Relaxed surfaces of MoCr2O6 (P42/mnm)

Miller indices refer to the conventional cell with roughly a = 4.6 Å, c = 8.8 Å. A slab's termination, or an adsorbate's site, needn't be the most stable one. Unless it was free, the lattice is the bulk crystal's, which may come from another functional.

A (100) slab with OH added as an adsorbate (16 Cr, 1 H, 8 Mo and 49 O atoms, net moment 1 μB), relaxed in r2SCAN+U with the first 24 atoms held:
74
Lattice="-9.1641 0 0 -4.5821 -8.8518 0 0 0 23.285" pbc="T T F"
O -8.474 -7.46 5.977
O -3.892 -7.46 5.977
O -8.521 -4.424 6
O -3.939 -4.423 6
O -8.48 -1.39 5.973
O -3.899 -1.391 5.973
Cr -9.104 -5.843 6.994
Cr -4.523 -5.842 6.994
Cr -9.104 -3.007 6.994
Cr -4.522 -3.007 6.994
Mo -8.936 0.001 6.988
Mo -4.353 0 6.988
O -10.142 -7.462 7.743
O -5.56 -7.461 7.743
O -5.557 -1.389 7.748
O -0.976 -1.389 7.746
O -10.123 -4.426 7.846
O -5.541 -4.426 7.846
O -7.778 -5.849 8.369
O -3.196 -5.849 8.369
O -7.778 -3 8.369
O -3.196 -3.001 8.369
O -7.749 0 8.354
O -3.166 0 8.354
Cr -11.38 -7.357 9.22
Cr -6.825 -7.343 9.236
Cr -2.217 -1.481 9.222
Mo -11.415 -4.409 9.327
Mo -6.8 -4.392 9.33
Cr -6.821 -1.481 9.25
O -10.473 -8.841 10.122
O -5.898 -8.835 10.119
O -10.482 -5.839 10.091
O -5.899 -5.823 10.122
O -10.48 -3.001 10.098
O -5.881 -3.011 10.143
O -12.75 -7.338 10.611
O -8.202 -1.502 10.649
O -3.583 -1.498 10.619
O -8.188 -7.337 10.652
O -8.165 -4.426 10.655
O -3.537 -4.425 10.73
Mo -13.686 -8.818 11.444
Mo -4.514 -0.022 11.451
Cr -4.445 -5.935 11.632
Cr -9.098 -5.845 11.595
Cr -9.108 -2.996 11.588
Cr -4.432 -2.901 11.641
O -10.007 -7.362 12.402
O -5.478 -7.367 12.446
O -0.845 -1.475 12.413
O -10.15 -4.428 12.466
O -5.468 -1.465 12.459
O -5.347 -4.41 12.55
O -12.355 -8.826 12.839
O -3.185 -0.003 12.853
O -7.812 -5.784 13.034
O -7.806 -3.054 12.999
O -3.209 -6.001 13.109
O -3.179 -2.845 13.088
Cr -11.274 -7.404 13.656
Cr -6.843 -7.409 13.739
Cr -6.867 -1.423 13.734
Cr -2.118 -1.426 13.665
Mo -6.619 -4.41 13.832
Mo -11.226 -4.417 14.106
O -10.443 -5.896 14.682
O -10.476 -2.949 14.727
O -10.952 -8.706 14.76
O -6.19 -5.837 14.835
O -1.762 -0.117 14.761
O -6.28 -3.001 14.859
O -3.521 -4.452 15.296
H -4.17 -5.165 15.365

A (100) slab with OH added as an adsorbate (16 Cr, 1 H, 8 Mo and 49 O atoms, net moment 1 μB), relaxed in r2SCAN+U with the first 24 atoms held:
74
Lattice="-9.1641 0 0 -4.5821 -8.8518 0 0 0 23.285" pbc="T T F"
O -8.474 -7.46 5.977
O -3.892 -7.46 5.977
O -8.521 -4.424 6
O -3.939 -4.423 6
O -8.48 -1.39 5.973
O -3.899 -1.391 5.973
Cr -9.104 -5.843 6.994
Cr -4.523 -5.842 6.994
Cr -9.104 -3.007 6.994
Cr -4.522 -3.007 6.994
Mo -8.936 0.001 6.988
Mo -4.353 0 6.988
O -10.142 -7.462 7.743
O -5.56 -7.461 7.743
O -5.557 -1.389 7.748
O -0.976 -1.389 7.746
O -10.123 -4.426 7.846
O -5.541 -4.426 7.846
O -7.778 -5.849 8.369
O -3.196 -5.849 8.369
O -7.778 -3 8.369
O -3.196 -3.001 8.369
O -7.749 0 8.354
O -3.166 0 8.354
Cr -11.359 -7.364 9.194
Cr -6.785 -7.361 9.222
Cr -6.787 -1.493 9.21
Cr -2.201 -1.481 9.212
Mo -11.416 -4.42 9.279
Mo -6.834 -4.428 9.292
O -5.857 -8.849 10.112
O -10.497 -5.854 10.101
O -5.897 -5.842 10.138
O -10.493 -3 10.109
O -5.907 -3.013 10.127
O -5.885 -0.002 10.084
O -8.216 -7.409 10.648
O -3.624 -1.425 10.627
O -12.758 -7.406 10.661
O -8.19 -4.44 10.668
O -3.569 -4.414 10.706
O -8.214 -1.444 10.685
Mo -13.632 -8.831 11.454
Mo -9.109 -8.839 11.456
Cr -9.15 -5.865 11.6
Cr -4.461 -5.893 11.609
Cr -9.143 -3.026 11.614
Cr -4.466 -2.904 11.597
O -10.053 -7.453 12.4
O -5.452 -7.465 12.447
O -5.491 -1.4 12.398
O -0.869 -1.439 12.406
O -10.134 -4.443 12.459
O -5.385 -4.408 12.501
O -3.195 -0.025 12.837
O -7.809 -0.02 12.914
O -3.188 -5.87 13.044
O -7.831 -5.839 13.025
O -7.824 -3.093 13.007
O -3.247 -2.832 13.058
Cr -6.855 -7.448 13.741
Cr -2.152 -1.476 13.665
Cr -11.326 -7.48 13.777
Mo -6.644 -4.438 13.805
Cr -6.811 -1.448 13.776
Mo -11.304 -4.527 14.099
O -10.564 -2.998 14.648
O -10.454 -5.935 14.743
O -6.177 -5.879 14.791
O -1.82 -0.164 14.768
O -6.228 -0.049 14.794
O -6.259 -3.069 14.86
O -3.553 -4.464 15.339
H -4.257 -5.123 15.419

A (100) slab with OH added as an adsorbate (16 Cr, 1 H, 8 Mo and 49 O atoms, net moment 1 μB), relaxed in r2SCAN+U with the first 24 atoms held:
74
Lattice="-9.1641 0 0 -4.5821 -8.8518 0 0 0 23.285" pbc="T T F"
O -8.474 -7.46 5.977
O -3.892 -7.46 5.977
O -8.521 -4.424 6
O -3.939 -4.423 6
O -8.48 -1.39 5.973
O -3.899 -1.391 5.973
Cr -9.104 -5.843 6.994
Cr -4.523 -5.842 6.994
Cr -9.104 -3.007 6.994
Cr -4.522 -3.007 6.994
Mo -8.936 0.001 6.988
Mo -4.353 0 6.988
O -10.142 -7.462 7.743
O -5.56 -7.461 7.743
O -5.557 -1.389 7.748
O -0.976 -1.389 7.746
O -10.123 -4.426 7.846
O -5.541 -4.426 7.846
O -7.778 -5.849 8.369
O -3.196 -5.849 8.369
O -7.778 -3 8.369
O -3.196 -3.001 8.369
O -7.749 0 8.354
O -3.166 0 8.354
Cr -11.353 -7.361 9.189
Cr -6.815 -7.354 9.243
Cr -6.788 -1.498 9.207
Cr -2.214 -1.492 9.212
Mo -11.418 -4.424 9.28
Mo -6.827 -4.425 9.286
O -10.487 -5.852 10.094
O -5.899 -5.829 10.149
O -10.494 -3.006 10.111
O -5.898 -3.015 10.131
O -5.898 -0.001 10.111
O -1.286 -0.002 10.106
O -12.781 -7.387 10.627
O -3.583 -1.496 10.617
O -8.192 -7.351 10.66
O -8.19 -4.408 10.66
O -3.555 -4.444 10.729
O -8.243 -1.457 10.664
Mo -13.644 -8.819 11.401
Mo -4.528 -0.03 11.44
Cr -4.473 -5.916 11.622
Cr -9.111 -5.849 11.574
Cr -9.151 -3.009 11.6
Cr -4.451 -2.914 11.606
O -5.467 -7.482 12.433
O -10.021 -7.368 12.397
O -5.482 -1.477 12.449
O -0.852 -1.415 12.423
O -10.162 -4.429 12.466
O -5.363 -4.42 12.541
O -12.334 -8.838 12.809
O -3.216 -0.014 12.873
O -7.814 -5.798 13.026
O -7.829 -3.06 13.002
O -3.232 -6.01 13.102
O -3.187 -2.85 13.072
Cr -11.282 -7.406 13.651
Cr -6.858 -7.429 13.733
Cr -6.868 -1.437 13.731
Cr -2.142 -1.427 13.665
Mo -6.636 -4.422 13.822
Mo -11.25 -4.415 14.098
O -10.466 -5.897 14.67
O -10.494 -2.953 14.722
O -10.971 -8.712 14.754
O -6.187 -5.855 14.815
O -1.795 -0.13 14.776
O -6.292 -3.017 14.853
O -3.541 -4.451 15.292
H -4.189 -5.165 15.354

A (100) slab (16 Cr, 8 Mo and 48 O atoms), relaxed in r2SCAN+U with the first 24 atoms held:
72
Lattice="-9.1641 0 0 -4.5821 -8.8518 0 0 0 23.285" pbc="T T F"
O -8.474 -7.46 5.977
O -3.892 -7.46 5.977
O -8.521 -4.424 6
O -3.939 -4.423 6
O -8.48 -1.39 5.973
O -3.899 -1.391 5.973
Cr -9.104 -5.843 6.994
Cr -4.523 -5.842 6.994
Cr -9.104 -3.007 6.994
Cr -4.522 -3.007 6.994
Mo -8.936 0.001 6.988
Mo -4.353 0 6.988
O -10.142 -7.462 7.743
O -5.56 -7.461 7.743
O -5.557 -1.389 7.748
O -0.976 -1.389 7.746
O -10.123 -4.426 7.846
O -5.541 -4.426 7.846
O -7.778 -5.849 8.369
O -3.196 -5.849 8.369
O -7.778 -3 8.369
O -3.196 -3.001 8.369
O -7.749 0 8.354
O -3.166 0 8.354
Cr -11.357 -7.362 9.189
Cr -6.814 -7.356 9.241
Cr -6.789 -1.495 9.208
Cr -2.217 -1.491 9.215
Mo -11.413 -4.422 9.282
Mo -6.818 -4.426 9.281
O -10.481 -8.85 10.111
O -10.48 -5.856 10.078
O -5.892 -5.833 10.143
O -10.48 -3.003 10.1
O -5.894 -3.013 10.125
O -1.289 -0.003 10.109
O -12.779 -7.393 10.647
O -3.583 -1.499 10.638
O -8.191 -7.365 10.66
O -8.169 -4.407 10.662
O -3.547 -4.443 10.742
O -8.232 -1.437 10.669
Mo -13.664 -8.811 11.423
Cr -9.092 -5.867 11.548
Mo -4.543 -0.034 11.454
Cr -4.478 -5.911 11.631
Cr -9.111 -2.98 11.58
Cr -4.464 -2.92 11.614
O -5.489 -7.476 12.439
O -10.058 -7.354 12.404
O -10.137 -4.429 12.367
O -5.507 -1.481 12.443
O -0.885 -1.425 12.421
O -5.395 -4.431 12.529
O -12.373 -8.847 12.843
O -3.255 -0.005 12.891
O -7.836 -5.804 13.025
O -7.851 -3.053 13.037
O -3.273 -5.973 13.144
O -3.256 -2.877 13.139
Cr -11.316 -7.4 13.676
Cr -6.884 -7.427 13.737
Cr -6.872 -1.439 13.743
Cr -2.165 -1.44 13.691
Mo -6.643 -4.433 13.833
Mo -11.145 -4.415 13.964
O -10.962 -8.714 14.755
O -10.612 -5.919 14.757
O -6.24 -5.851 14.833
O -6.251 -3.02 14.844
O -10.636 -2.903 14.779
O -1.811 -0.126 14.773

A (100) slab with O added as an adsorbate (16 Cr, 8 Mo and 49 O atoms), relaxed in r2SCAN+U with the first 24 atoms held:
73
Lattice="-9.1641 0 0 -4.5821 -8.8518 0 0 0 23.285" pbc="T T F"
O -8.474 -7.46 5.977
O -3.892 -7.46 5.977
O -8.521 -4.424 6
O -3.939 -4.423 6
O -8.48 -1.39 5.973
O -3.899 -1.391 5.973
Cr -9.104 -5.843 6.994
Cr -4.523 -5.842 6.994
Cr -9.104 -3.007 6.994
Cr -4.522 -3.007 6.994
Mo -8.936 0.001 6.988
Mo -4.353 0 6.988
O -10.142 -7.462 7.743
O -5.56 -7.461 7.743
O -5.557 -1.389 7.748
O -0.976 -1.389 7.746
O -10.123 -4.426 7.846
O -5.541 -4.426 7.846
O -7.778 -5.849 8.369
O -3.196 -5.849 8.369
O -7.778 -3 8.369
O -3.196 -3.001 8.369
O -7.749 0 8.354
O -3.166 0 8.354
Cr -11.355 -7.359 9.192
Cr -6.79 -1.496 9.207
Cr -2.216 -1.486 9.223
Cr -6.825 -7.355 9.252
Mo -11.415 -4.419 9.283
Mo -6.821 -4.431 9.283
O -10.476 -8.846 10.106
O -5.879 -8.847 10.116
O -10.474 -5.854 10.083
O -5.897 -5.831 10.148
O -10.49 -3.01 10.112
O -5.9 -3.018 10.126
O -12.782 -7.388 10.634
O -8.222 -7.313 10.65
O -3.6 -1.502 10.62
O -3.551 -4.454 10.729
O -8.177 -4.416 10.657
O -8.231 -1.442 10.658
Mo -13.639 -8.822 11.424
Mo -4.545 -0.03 11.46
Cr -4.476 -5.919 11.631
Cr -9.105 -5.821 11.604
Cr -9.134 -3.017 11.59
Cr -4.461 -2.926 11.602
O -5.473 -7.481 12.444
O -10.024 -7.346 12.4
O -10.072 -4.515 12.372
O -5.498 -1.483 12.438
O -0.853 -1.431 12.404
O -5.372 -4.434 12.552
O -12.346 -8.832 12.824
O -3.22 -0.027 12.836
O -7.797 -5.837 12.932
O -7.834 -3.075 13.024
O -3.248 -5.979 13.117
O -3.22 -2.894 13.086
Cr -6.894 -7.451 13.716
Cr -11.26 -7.362 13.699
Cr -2.115 -1.49 13.678
Cr -6.868 -1.427 13.736
Mo -6.636 -4.404 13.845
Mo -2.33 -4.432 14.279
O -10.949 -8.713 14.741
O -10.533 -5.914 14.701
O -10.514 -2.955 14.658
O -6.34 -5.854 14.828
O -6.24 -2.996 14.843
O -1.826 -0.158 14.752
O -3.546 -4.411 15.435

A (100) slab with O added as an adsorbate (16 Cr, 8 Mo and 49 O atoms), relaxed in r2SCAN+U with the first 24 atoms held:
73
Lattice="-9.1641 0 0 -4.5821 -8.8518 0 0 0 23.285" pbc="T T F"
O -8.474 -7.46 5.977
O -3.892 -7.46 5.977
O -8.521 -4.424 6
O -3.939 -4.423 6
O -8.48 -1.39 5.973
O -3.899 -1.391 5.973
Cr -9.104 -5.843 6.994
Cr -4.523 -5.842 6.994
Cr -9.104 -3.007 6.994
Cr -4.522 -3.007 6.994
Mo -8.936 0.001 6.988
Mo -4.353 0 6.988
O -10.142 -7.462 7.743
O -5.56 -7.461 7.743
O -5.557 -1.389 7.748
O -0.976 -1.389 7.746
O -10.123 -4.426 7.846
O -5.541 -4.426 7.846
O -7.778 -5.849 8.369
O -3.196 -5.849 8.369
O -7.778 -3 8.369
O -3.196 -3.001 8.369
O -7.749 0 8.354
O -3.166 0 8.354
Cr -11.374 -7.373 9.227
Cr -6.784 -7.367 9.217
Cr -6.792 -1.478 9.228
Cr -2.204 -1.484 9.217
Mo -11.413 -4.425 9.269
Mo -6.831 -4.425 9.269
O -10.487 -5.847 10.115
O -5.89 -5.847 10.102
O -10.472 -3.005 10.103
O -5.905 -3.006 10.118
O -5.867 0 10.106
O -1.304 0 10.122
O -12.768 -7.444 10.677
O -8.205 -7.414 10.653
O -8.159 -4.441 10.68
O -3.576 -4.412 10.681
O -8.185 -1.408 10.678
O -3.624 -1.439 10.654
Mo -13.744 -8.851 11.545
Mo -9.103 -8.85 11.491
Cr -9.063 -2.942 11.55
Cr -9.085 -5.91 11.573
Cr -4.484 -5.908 11.551
Cr -4.502 -2.941 11.573
O -10.058 -7.444 12.424
O -5.48 -7.402 12.404
O -10.039 -4.417 12.439
O -5.456 -4.433 12.439
O -5.478 -1.406 12.421
O -0.894 -1.448 12.404
O -3.168 -0.002 12.845
O -12.437 -8.851 12.971
O -3.256 -5.802 13.036
O -7.839 -3.048 13.038
O -7.862 -5.849 13.061
O -3.283 -3.001 13.067
Cr -11.384 -7.437 13.789
Cr -6.877 -7.43 13.836
Mo -11.225 -4.429 13.804
Mo -6.643 -4.423 13.806
Cr -6.806 -1.412 13.787
Cr -2.292 -1.419 13.838
O -5.939 -8.851 14.779
O -10.816 -8.85 14.79
O -10.754 -5.811 14.816
O -6.209 -5.829 14.816
O -6.17 -3.044 14.819
O -1.62 -3.025 14.813
O -2.69 -0.007 15.299

A (100) slab with O added as an adsorbate (16 Cr, 8 Mo and 49 O atoms), relaxed in r2SCAN+U with the first 24 atoms held:
73
Lattice="-9.1641 0 0 -4.5821 -8.8518 0 0 0 23.285" pbc="T T F"
O -8.474 -7.46 5.977
O -3.892 -7.46 5.977
O -8.521 -4.424 6
O -3.939 -4.423 6
O -8.48 -1.39 5.973
O -3.899 -1.391 5.973
Cr -9.104 -5.843 6.994
Cr -4.523 -5.842 6.994
Cr -9.104 -3.007 6.994
Cr -4.522 -3.007 6.994
Mo -8.936 0.001 6.988
Mo -4.353 0 6.988
O -10.142 -7.462 7.743
O -5.56 -7.461 7.743
O -5.557 -1.389 7.748
O -0.976 -1.389 7.746
O -10.123 -4.426 7.846
O -5.541 -4.426 7.846
O -7.778 -5.849 8.369
O -3.196 -5.849 8.369
O -7.778 -3 8.369
O -3.196 -3.001 8.369
O -7.749 0 8.354
O -3.166 0 8.354
Cr -11.362 -7.365 9.194
Cr -6.784 -7.358 9.213
Cr -6.786 -1.494 9.214
Cr -2.199 -1.487 9.195
Mo -11.414 -4.425 9.29
Mo -6.835 -4.425 9.297
O -10.501 -5.858 10.099
O -5.904 -5.84 10.143
O -10.502 -2.995 10.101
O -5.904 -3.013 10.145
O -5.877 -0.001 10.098
O -1.295 0 10.097
O -12.786 -7.401 10.631
O -3.623 -1.45 10.633
O -8.224 -7.417 10.652
O -8.191 -4.426 10.655
O -3.567 -4.426 10.731
O -8.226 -1.436 10.652
Mo -13.642 -8.838 11.431
Mo -4.48 -0.011 11.432
Cr -4.47 -5.923 11.627
Cr -9.154 -5.824 11.615
Cr -9.155 -3.028 11.615
Cr -4.468 -2.928 11.627
O -5.476 -7.47 12.433
O -10.026 -7.432 12.41
O -10.131 -4.426 12.421
O -5.476 -1.38 12.435
O -0.862 -1.419 12.409
O -5.355 -4.426 12.554
O -12.361 -8.836 12.833
O -3.197 -0.016 12.836
O -7.803 -5.799 12.995
O -7.803 -3.052 12.993
O -3.223 -6.007 13.086
O -3.224 -2.844 13.086
Cr -11.273 -7.379 13.715
Cr -6.87 -7.419 13.731
Cr -2.11 -1.471 13.71
Cr -6.873 -1.434 13.73
Mo -6.634 -4.426 13.846
Mo -11.416 -4.425 14.227
O -10.509 -5.933 14.686
O -10.51 -2.92 14.686
O -11.001 -8.722 14.773
O -6.267 -5.859 14.837
O -6.268 -2.993 14.837
O -1.83 -0.13 14.771
O -3.539 -4.426 15.313

A (100) slab (16 Cr, 8 Mo and 48 O atoms), relaxed in r2SCAN+U with the first 24 atoms held:
72
Lattice="-9.1641 0 0 -4.5821 -8.8518 0 0 0 23.285" pbc="T T F"
O -8.474 -7.46 5.977
O -3.892 -7.46 5.977
O -8.521 -4.424 6
O -3.939 -4.423 6
O -8.48 -1.39 5.973
O -3.899 -1.391 5.973
Cr -9.104 -5.843 6.994
Cr -4.523 -5.842 6.994
Cr -9.104 -3.007 6.994
Cr -4.522 -3.007 6.994
Mo -8.936 0.001 6.988
Mo -4.353 0 6.988
O -10.142 -7.462 7.743
O -5.56 -7.461 7.743
O -5.557 -1.389 7.748
O -0.976 -1.389 7.746
O -10.123 -4.426 7.846
O -5.541 -4.426 7.846
O -7.778 -5.849 8.369
O -3.196 -5.849 8.369
O -7.778 -3 8.369
O -3.196 -3.001 8.369
O -7.749 0 8.354
O -3.166 0 8.354
Cr -11.376 -7.358 9.217
Cr -6.809 -7.36 9.234
Cr -6.811 -1.492 9.233
Cr -2.213 -1.494 9.218
Mo -11.417 -4.425 9.271
Mo -6.82 -4.425 9.258
O -10.475 -8.846 10.129
O -10.468 -5.841 10.098
O -5.89 -5.834 10.122
O -10.467 -3.011 10.099
O -5.89 -3.018 10.123
O -1.31 -0.007 10.129
O -12.749 -7.34 10.649
O -8.184 -7.38 10.666
O -8.154 -4.426 10.664
O -3.551 -4.426 10.726
O -8.184 -1.471 10.666
O -3.585 -1.511 10.65
Mo -13.714 -8.798 11.453
Cr -9.055 -5.901 11.53
Cr -9.054 -2.951 11.529
Mo -4.552 -0.051 11.451
Cr -4.504 -5.913 11.587
Cr -4.503 -2.938 11.587
O -10.065 -7.355 12.42
O -10.079 -4.425 12.412
O -0.9 -1.496 12.421
O -5.504 -7.366 12.456
O -5.437 -4.425 12.507
O -5.503 -1.484 12.457
O -12.407 -8.836 12.901
O -3.243 -0.017 12.902
O -7.852 -5.811 13.045
O -7.851 -3.04 13.044
O -3.281 -5.893 13.14
O -3.279 -2.958 13.136
Cr -11.335 -7.409 13.672
Cr -6.877 -7.418 13.747
Cr -6.878 -1.434 13.747
Cr -2.172 -1.441 13.667
Mo -11.178 -4.426 13.812
Mo -6.647 -4.426 13.835
O -10.924 -8.686 14.754
O -10.658 -5.829 14.758
O -6.245 -5.838 14.845
O -10.664 -3.029 14.765
O -6.244 -3.015 14.845
O -1.757 -0.167 14.752

A (100) slab with O2H added as an adsorbate (16 Cr, 1 H, 8 Mo and 50 O atoms, net moment 1 μB), relaxed in r2SCAN+U with the first 24 atoms held:
75
Lattice="-9.1641 0 0 -4.5821 -8.8518 0 0 0 23.285" pbc="T T F"
O -8.474 -7.46 5.977
O -3.892 -7.46 5.977
O -8.521 -4.424 6
O -3.939 -4.423 6
O -8.48 -1.39 5.973
O -3.899 -1.391 5.973
Cr -9.104 -5.843 6.994
Cr -4.523 -5.842 6.994
Cr -9.104 -3.007 6.994
Cr -4.522 -3.007 6.994
Mo -8.936 0.001 6.988
Mo -4.353 0 6.988
O -10.142 -7.462 7.743
O -5.56 -7.461 7.743
O -5.557 -1.389 7.748
O -0.976 -1.389 7.746
O -10.123 -4.426 7.846
O -5.541 -4.426 7.846
O -7.778 -5.849 8.369
O -3.196 -5.849 8.369
O -7.778 -3 8.369
O -3.196 -3.001 8.369
O -7.749 0 8.354
O -3.166 0 8.354
Cr -11.367 -7.373 9.224
Cr -6.787 -7.36 9.209
Cr -6.788 -1.484 9.228
Cr -2.201 -1.49 9.19
Mo -11.413 -4.437 9.277
Mo -6.833 -4.42 9.284
O -10.481 -5.853 10.109
O -5.912 -5.837 10.127
O -10.504 -2.997 10.105
O -5.898 -3.006 10.136
O -5.861 -0.001 10.132
O -1.309 -0.001 10.079
O -12.801 -7.421 10.636
O -8.225 -1.435 10.647
O -8.194 -7.426 10.702
O -3.579 -4.451 10.688
O -8.187 -4.406 10.664
O -3.599 -1.436 10.652
Mo -9.142 -0.014 11.468
Mo -4.469 -0.029 11.483
Cr -4.476 -5.943 11.602
Cr -9.101 -5.846 11.603
Cr -9.14 -2.967 11.581
Cr -4.458 -2.963 11.578
O -10.035 -7.398 12.42
O -5.508 -7.44 12.391
O -10.087 -4.432 12.428
O -0.905 -1.359 12.432
O -5.38 -4.424 12.51
O -5.456 -1.401 12.453
O -12.364 -8.81 12.823
O -3.102 -3.027 12.92
O -7.805 -5.753 13.024
O -7.823 -3.011 12.996
O -3.261 -0.006 12.961
O -3.279 -5.992 13.099
Cr -11.334 -7.371 13.668
Cr -6.893 -1.401 13.719
Cr -6.792 -7.44 13.803
Mo -6.633 -4.41 13.817
Cr -2.236 -1.451 13.858
Mo -11.222 -4.309 14.006
O -10.636 -5.854 14.691
O -10.317 -2.942 14.655
O -6.23 -8.805 14.811
O -11.014 -8.687 14.763
O -6.229 -2.936 14.806
O -6.213 -5.779 14.852
O -3.457 -3.882 15.327
O -3.603 -2.461 15.442
H -4.586 -2.403 15.402

A (100) slab with O2H added as an adsorbate (16 Cr, 1 H, 8 Mo and 50 O atoms, net moment 1 μB), relaxed in r2SCAN+U with the first 24 atoms held:
75
Lattice="-9.1641 0 0 -4.5821 -8.8518 0 0 0 23.285" pbc="T T F"
O -8.474 -7.46 5.977
O -3.892 -7.46 5.977
O -8.521 -4.424 6
O -3.939 -4.423 6
O -8.48 -1.39 5.973
O -3.899 -1.391 5.973
Cr -9.104 -5.843 6.994
Cr -4.523 -5.842 6.994
Cr -9.104 -3.007 6.994
Cr -4.522 -3.007 6.994
Mo -8.936 0.001 6.988
Mo -4.353 0 6.988
O -10.142 -7.462 7.743
O -5.56 -7.461 7.743
O -5.557 -1.389 7.748
O -0.976 -1.389 7.746
O -10.123 -4.426 7.846
O -5.541 -4.426 7.846
O -7.778 -5.849 8.369
O -3.196 -5.849 8.369
O -7.778 -3 8.369
O -3.196 -3.001 8.369
O -7.749 0 8.354
O -3.166 0 8.354
Cr -11.359 -7.364 9.199
Cr -6.813 -7.356 9.241
Cr -6.788 -1.495 9.21
Cr -2.216 -1.491 9.211
Mo -11.417 -4.426 9.277
Mo -6.825 -4.426 9.282
O -5.875 -8.849 10.105
O -10.483 -5.852 10.094
O -5.903 -5.83 10.15
O -10.495 -3.004 10.111
O -5.899 -3.012 10.129
O -5.899 -0.001 10.129
O -12.794 -7.396 10.641
O -3.589 -1.488 10.617
O -8.186 -7.364 10.668
O -3.565 -4.458 10.709
O -8.187 -4.4 10.655
O -8.237 -1.444 10.66
Mo -13.672 -8.832 11.423
Mo -4.529 -0.032 11.46
Cr -9.091 -5.859 11.558
Cr -4.478 -5.92 11.629
Cr -9.141 -2.987 11.587
Cr -4.445 -2.929 11.581
O -5.478 -7.469 12.442
O -10.033 -7.353 12.412
O -10.108 -4.428 12.44
O -0.881 -1.39 12.423
O -5.364 -4.422 12.547
O -5.463 -1.494 12.464
O -12.343 -8.828 12.818
O -3.245 -0.015 12.921
O -7.8 -5.793 13.005
O -7.822 -3.053 13.004
O -3.107 -2.917 12.954
O -3.253 -5.969 13.124
Cr -11.303 -7.39 13.662
Cr -6.864 -7.424 13.741
Cr -6.867 -1.427 13.719
Cr -2.166 -1.449 13.734
Mo -6.633 -4.422 13.825
Mo -11.209 -4.371 14.017
O -10.363 -2.943 14.631
O -10.951 -8.71 14.741
O -10.578 -5.875 14.717
O -6.248 -5.833 14.836
O -6.26 -2.978 14.848
O -1.745 -0.12 14.774
O -3.476 -3.959 15.291
O -3.628 -2.563 15.514
H -4.609 -2.501 15.466

A (100) slab with O2H added as an adsorbate (16 Cr, 1 H, 8 Mo and 50 O atoms, net moment 1 μB), relaxed in r2SCAN+U with the first 24 atoms held:
75
Lattice="-9.1641 0 0 -4.5821 -8.8518 0 0 0 23.285" pbc="T T F"
O -8.474 -7.46 5.977
O -3.892 -7.46 5.977
O -8.521 -4.424 6
O -3.939 -4.423 6
O -8.48 -1.39 5.973
O -3.899 -1.391 5.973
Cr -9.104 -5.843 6.994
Cr -4.523 -5.842 6.994
Cr -9.104 -3.007 6.994
Cr -4.522 -3.007 6.994
Mo -8.936 0.001 6.988
Mo -4.353 0 6.988
O -10.142 -7.462 7.743
O -5.56 -7.461 7.743
O -5.557 -1.389 7.748
O -0.976 -1.389 7.746
O -10.123 -4.426 7.846
O -5.541 -4.426 7.846
O -7.778 -5.849 8.369
O -3.196 -5.849 8.369
O -7.778 -3 8.369
O -3.196 -3.001 8.369
O -7.749 0 8.354
O -3.166 0 8.354
Cr -11.363 -7.368 9.204
Cr -6.786 -7.362 9.221
Cr -6.786 -1.488 9.216
Cr -2.204 -1.48 9.212
Mo -11.414 -4.424 9.274
Mo -6.834 -4.427 9.287
O -5.861 -8.846 10.106
O -10.491 -5.856 10.099
O -5.903 -5.842 10.138
O -10.496 -3 10.112
O -5.906 -3.011 10.126
O -5.889 -0.001 10.102
O -3.623 -1.415 10.625
O -12.771 -7.41 10.67
O -8.203 -7.426 10.66
O -8.19 -4.43 10.664
O -3.577 -4.431 10.688
O -8.213 -1.441 10.686
Mo -13.66 -8.843 11.469
Mo -9.111 -8.845 11.484
Cr -9.128 -5.879 11.581
Cr -4.468 -5.9 11.611
Cr -9.137 -3.005 11.605
Cr -4.452 -2.918 11.568
O -10.054 -7.444 12.413
O -10.102 -4.452 12.434
O -5.48 -1.421 12.4
O -0.891 -1.406 12.413
O -5.466 -7.454 12.451
O -5.382 -4.408 12.503
O -3.155 -2.889 12.946
O -7.814 -0.005 12.914
O -3.225 -0.038 12.887
O -7.816 -5.831 13.004
O -7.818 -3.093 13.01
O -3.213 -5.843 13.062
Cr -6.864 -7.444 13.748
Cr -2.161 -1.5 13.749
Cr -11.351 -7.463 13.787
Mo -6.634 -4.433 13.809
Cr -6.82 -1.438 13.76
Mo -11.263 -4.469 14.01
O -10.409 -2.978 14.559
O -10.585 -5.907 14.793
O -6.234 -5.859 14.804
O -6.214 -3.02 14.845
O -6.223 -0.054 14.784
O -1.784 -0.142 14.778
O -3.49 -3.983 15.283
O -3.606 -2.591 15.531
H -4.583 -2.498 15.456
